Relaxed structures: In0.3125Al0.1875Ga0.5As0.3125P0.6875/AlAs0.9375P0.0625 on In0.125Ga0.875As(001)

Each layer is strained to the substrate's lattice, and an alloy is one quasirandom cell.

Bulk In0.3125Al0.1875Ga0.5As0.3125P0.6875, strained in its (001) plane (3 Al, 5 As, 8 Ga, 5 In and 11 P atoms), relaxed in r2SCAN+rVV10:
32
Lattice="8.0681 0 0 0 8.0681 0 0 0 11.1673" pbc="T T T"
Ga 0.043 0.029 0.64
In 3.999 0.033 0.634
Al 4.042 4.002 0.582
Al 8.058 4.012 0.597
P 6.042 4.045 1.872
As 2.021 3.929 1.995
P 6.151 8.058 1.966
P 1.924 0.092 2.078
In 6.063 2.037 3.436
Ga 1.998 1.977 3.469
In 6.028 6.032 3.476
In 2.036 6.074 3.505
As 3.931 2.007 4.947
As 0.097 2.016 4.972
P 4.034 6.068 5.062
As 8.063 6.057 5.086
Al 3.955 4.053 6.333
Ga 0.025 0.036 6.425
Ga 0.079 4.005 6.38
Ga 4.008 8.063 6.381
As 6.052 3.932 7.627
P 6.043 0.096 7.662
P 2.014 4.04 7.742
P 2.024 8.065 7.761
Ga 2.011 2.027 9.064
Ga 6.061 1.982 9.077
Ga 2.001 6.043 9.079
In 6.073 6.077 9.099
P 4.036 2.097 10.339
P 0.002 2.005 10.419
P 3.924 5.967 10.445
P 0.115 6.066 10.526

Bulk AlAs0.9375P0.0625, strained in its (001) plane (AlAs0.9375P0.0625), relaxed in r2SCAN+rVV10:
{"group": "P-4m2", "cell": {"a": 8.068, "c": 11.201}, "sites": [["Al", "4j", 0, 0.2447, 0.6217], ["Al", "4j", 0, 0.25, 0.1252], ["Al", "4k", 0.2492, 0.5, 0.8739], ["Al", "4k", 0.2496, 0.5, 0.3751], ["As", "1a", 0, 0, 0], ["As", "1b", 0.5, 0.5, 0], ["As", "1c", 0.5, 0.5, 0.5], ["As", "2g", 0, 0.5, 0.5003], ["As", "2g", 0, 0.5, 0], ["As", "8l", 0.2489, 0.2491, 0.7488], ["P", "1d", 0, 0, 0.5]]}

A superlattice of the two layers (29 Al, 32 As, 10 Ga, 9 In and 16 P atoms), relaxed in r2SCAN:
96
Lattice="8.0681 0 0 0 8.0681 0 0 0 33.5596" pbc="T T T"
In 4.022 0.021 0.634
Al 4.062 4.02 0.618
Al 8.034 4.027 0.632
Ga 0.007 0.015 0.656
P 6.04 4.046 1.922
As 2.02 3.954 1.994
P 6.142 8.062 2.003
P 1.925 0.079 2.053
Ga 1.999 1.975 3.441
In 6.059 2.036 3.465
In 6.025 6.037 3.503
In 2.036 6.084 3.512
As 3.915 2.008 4.943
As 0.11 2.016 4.963
As 0 6.061 5.089
P 4.028 6.07 5.068
Al 3.952 4.053 6.323
Ga 0.03 0.041 6.414
Ga 0.085 4.005 6.368
Ga 4.005 8.065 6.371
P 6.044 0.099 7.64
As 6.053 3.931 7.606
P 2.016 4.041 7.725
P 2.026 8.065 7.744
Ga 2.014 2.026 9.033
Ga 6.064 1.981 9.051
Ga 2.003 6.044 9.053
In 6.075 6.079 9.072
P 4.036 2.094 10.303
P 0.008 2.004 10.379
P 3.923 5.971 10.414
P 0.12 6.069 10.492
Al 4.041 3.999 11.7
Al 8.064 4.01 11.71
Ga 0.052 0.034 11.767
In 3.991 0.037 11.768
P 6.048 4.04 12.966
As 2.022 3.917 13.104
P 6.155 8.059 13.07
P 1.922 0.1 13.222
In 6.07 2.04 14.525
Ga 1.996 1.994 14.61
In 6.039 6.025 14.553
In 2.03 6.053 14.607
As 0.071 2.029 16.1
As 3.961 2.008 16.056
P 4.05 6.048 16.129
As 8.052 6.033 16.18
Al 4.021 4.059 17.428
Al 4.031 8.033 17.432
Al 0.003 0.013 17.488
Al 0.012 4.014 17.515
As 6.037 0.011 18.851
As 2.038 4.035 18.877
As 6.029 4.016 18.851
As 2.03 8.062 18.862
Al 6.047 6.047 20.234
Al 2.027 2.011 20.261
Al 6.04 2.014 20.263
Al 2.021 6.052 20.262
As 8.061 6.049 21.639
As 4.041 6.05 21.645
As 0 2.016 21.655
As 4.033 2.015 21.661
Al 4.035 4.037 23.042
Al 8.066 4.042 23.049
Al 4.036 8.063 23.039
Al 8.065 8.057 23.047
As 2.024 4.044 24.439
As 6.043 4.043 24.443
As 2.025 8.057 24.433
As 6.042 8.059 24.438
Al 2.023 2.014 25.813
Al 6.044 2.014 25.816
Al 2.063 6.054 25.848
Al 6.004 6.055 25.85
As 0 2.009 27.195
As 4.033 2.017 27.215
As 0.001 6.062 27.186
P 4.032 6.054 27.207
Al 8.066 4.042 28.557
Al 4.035 4.081 28.563
Al 4.031 8.023 28.567
Al 0.001 8.063 28.594
As 2.002 4.046 29.945
As 6.065 4.052 29.953
As 2.021 8.061 29.983
As 6.045 8.053 29.975
Al 2.001 2.035 31.349
Al 6.064 2.025 31.334
Al 1.996 6.037 31.368
Al 6.072 6.046 31.384
As 4.04 2.115 32.677
As 4.025 5.961 32.715
As 8.059 2.017 32.771
As 0.01 6.057 32.809
